Relaxed structures: I4/mmm Cs2HgO2(001) on Fd-3m Si(100)

4 cells of Cs2HgO2(001) on 5 of Si(100), with [100] along [01-3]; the film is strained by −1.5% and −1.5% in the plane and +1.4% along its normal. The learned potential PET-MAD placed the film on the substrate, for up to three pairs of terminations. DFT then relaxed up to 6 Å on each side of the interface, with the rest of the substrate held and the rest of the film rigid, and the same atoms of each slab alone.

The interface (24 Cs, 10 H, 12 Hg, 24 O and 85 Si atoms), relaxed in r2SCAN+rVV10:
155
Lattice="3.8403 7.6806 0 -7.6806 3.8403 0 0 0 60.48" pbc="T T F"
H -1.917 1.659 7.208
H -5.758 5.5 7.208
H -1.917 5.5 7.208
H 1.923 5.5 7.208
H -1.917 9.34 7.208
H -5.766 3.691 8.358
H -1.926 3.691 8.358
H -5.766 7.531 8.358
H -1.926 7.531 8.358
H 1.915 7.531 8.358
Si -1.92 2.223 8.582
Si -5.761 6.063 8.582
Si -1.92 6.063 8.582
Si 1.92 6.063 8.582
Si -1.92 9.904 8.582
Si -0.001 1.895 9.873
Si -3.842 5.736 9.873
Si -0.001 5.736 9.873
Si -3.842 9.576 9.873
Si -0.001 9.576 9.873
Si -3.84 3.818 11.23
Si 0 3.818 11.23
Si -3.84 7.658 11.23
Si 0 7.658 11.23
Si -3.84 11.498 11.23
Si -5.761 3.842 12.586
Si -1.921 3.842 12.586
Si 1.92 3.842 12.586
Si -1.921 7.683 12.586
Si 1.92 7.683 12.586
Si -1.92 1.92 13.94
Si -5.76 5.76 13.94
Si -1.92 5.76 13.94
Si 1.92 5.76 13.94
Si -1.92 9.601 13.94
Si -3.84 1.92 15.298
Si 0 1.92 15.298
Si -3.84 5.76 15.298
Si 0 5.76 15.298
Si -3.84 9.601 15.298
Si 0 0 16.656
Si -3.84 3.84 16.656
Si 0 3.84 16.656
Si -3.84 7.681 16.656
Si 0 7.681 16.656
Si -5.76 3.84 18.013
Si -1.92 3.84 18.013
Si 1.92 3.84 18.013
Si -1.92 7.681 18.013
Si 1.92 7.681 18.013
Si -1.92 1.92 19.371
Si -5.76 5.76 19.371
Si -1.92 5.76 19.371
Si 1.92 5.76 19.371
Si -1.92 9.601 19.371
Si -3.84 1.92 20.729
Si 0 1.92 20.729
Si -3.84 5.76 20.729
Si 0 5.76 20.729
Si -3.84 9.601 20.729
Si 0 0 22.087
Si -3.84 3.84 22.087
Si 0 3.84 22.087
Si -3.84 7.681 22.087
Si 0 7.681 22.087
Si -5.76 3.84 23.444
Si -1.92 3.84 23.444
Si 1.92 3.84 23.444
Si -1.92 7.681 23.444
Si 1.92 7.681 23.444
Si -1.92 1.92 24.802
Si -5.76 5.76 24.802
Si -1.92 5.76 24.802
Si 1.92 5.76 24.802
Si -1.92 9.601 24.802
Si -0.008 1.845 26.145
Si 0.012 5.819 26.143
Si -3.84 9.522 26.145
Si -3.847 1.989 26.16
Si -3.84 5.772 26.216
Si 0.011 3.831 27.386
Si 0.042 7.771 27.517
Si -3.875 11.406 27.5
Si -3.833 3.862 27.612
Si -3.855 7.676 27.623
Si -5.824 3.703 28.922
Si -1.821 3.784 28.876
Si 1.82 3.941 28.908
Si 1.927 7.663 28.917
Si -1.896 7.837 28.956
Si -6.723 5.736 29.639
Si -0.928 5.82 29.607
Si -1.298 1.889 30.173
Si 1.298 5.802 30.271
Si -1.144 9.638 30.254
Cs -1.578 4.215 33.33
Cs -5.422 6.17 33.276
Cs -3.561 10.019 33.275
Cs 0.361 8.08 33.405
O -0.582 1.353 34.032
O -4.482 3.317 34.005
O 1.318 5.156 34.042
O -2.576 7.119 33.975
Hg -2.57 7.112 35.928
Hg -0.607 1.35 35.981
Hg -4.489 3.289 35.955
Hg 1.297 5.167 35.99
O -4.485 3.262 37.926
O -2.561 7.104 37.899
O -0.637 1.344 37.95
O 1.277 5.181 37.959
Cs -1.599 4.224 38.359
Cs -5.439 6.144 38.359
Cs 0.322 8.065 38.359
Cs -3.519 9.985 38.359
Cs -0.64 1.343 40.854
Cs -4.48 3.263 40.854
Cs 1.28 5.183 40.854
Cs -2.56 7.103 40.854
O -1.598 4.221 41.317
O -5.438 6.142 41.317
O 0.322 8.062 41.317
O -3.518 9.982 41.317
Hg -1.599 4.222 43.301
Hg -5.439 6.143 43.301
Hg 0.321 8.063 43.301
Hg -3.519 9.983 43.301
O -1.598 4.223 45.286
O -5.438 6.143 45.286
O 0.322 8.063 45.286
O -3.518 9.983 45.286
Cs -0.638 1.344 45.747
Cs -4.479 3.264 45.747
Cs 1.282 5.184 45.747
Cs -2.559 7.104 45.747
Cs -1.6 4.223 48.242
Cs -5.44 6.143 48.242
Cs 0.32 8.063 48.242
Cs -3.52 9.983 48.242
O -0.638 1.341 48.705
O -4.478 3.261 48.705
O 1.282 5.182 48.705
O -2.558 7.102 48.705
Hg -0.636 1.345 50.673
Hg -4.476 3.265 50.673
Hg 1.285 5.186 50.673
Hg -2.556 7.106 50.673
O -0.629 1.349 52.639
O -4.469 3.269 52.639
O 1.291 5.19 52.639
O -2.549 7.11 52.639
Cs -1.594 4.228 53.245
Cs -5.434 6.148 53.245
Cs 0.326 8.068 53.245
Cs -3.514 9.988 53.245

The strained slab of I4/mmm Cs2HgO2(001) alone (24 Cs, 12 Hg and 24 O atoms), relaxed in r2SCAN+rVV10:
60
Lattice="3.8403 7.6806 0 -7.6806 3.8403 0 0 0 33.6" pbc="T T F"
Cs -1.594 4.217 6.93
Cs -5.435 6.14 6.931
Cs 0.329 8.056 6.93
Cs -3.508 9.977 6.931
O -0.629 1.34 7.464
O -4.471 3.259 7.464
O 1.29 5.179 7.463
O -2.549 7.099 7.464
Hg -0.634 1.335 9.43
Hg -4.475 3.256 9.43
Hg 1.285 5.176 9.429
Hg -2.554 7.096 9.431
O -0.639 1.331 11.397
O -4.478 3.252 11.396
O 1.281 5.173 11.396
O -2.56 7.093 11.397
Cs -1.598 4.211 11.87
Cs -5.439 6.131 11.87
Cs 0.322 8.051 11.87
Cs -3.518 9.971 11.87
Cs -0.64 1.329 14.365
Cs -4.48 3.249 14.365
Cs 1.281 5.17 14.365
Cs -2.56 7.09 14.365
O -1.597 4.208 14.828
O -5.438 6.128 14.828
O 0.323 8.049 14.828
O -3.518 9.969 14.828
Hg -1.598 4.209 16.812
Hg -5.439 6.129 16.812
Hg 0.322 8.05 16.812
Hg -3.519 9.97 16.812
O -1.598 4.21 18.797
O -5.438 6.13 18.797
O 0.322 8.05 18.797
O -3.518 9.97 18.797
Cs -0.638 1.331 19.258
Cs -4.478 3.251 19.258
Cs 1.282 5.171 19.258
Cs -2.558 7.091 19.258
Cs -1.6 4.21 21.753
Cs -5.44 6.13 21.753
Cs 0.32 8.05 21.753
Cs -3.52 9.97 21.753
O -0.637 1.328 22.216
O -4.478 3.248 22.216
O 1.283 5.168 22.216
O -2.558 7.088 22.216
Hg -0.635 1.332 24.185
Hg -4.476 3.252 24.185
Hg 1.285 5.173 24.185
Hg -2.555 7.093 24.185
O -0.629 1.336 26.15
O -4.469 3.256 26.15
O 1.291 5.176 26.15
O -2.549 7.096 26.15
Cs -1.594 4.215 26.756
Cs -5.434 6.135 26.756
Cs 0.327 8.055 26.756
Cs -3.514 9.975 26.756
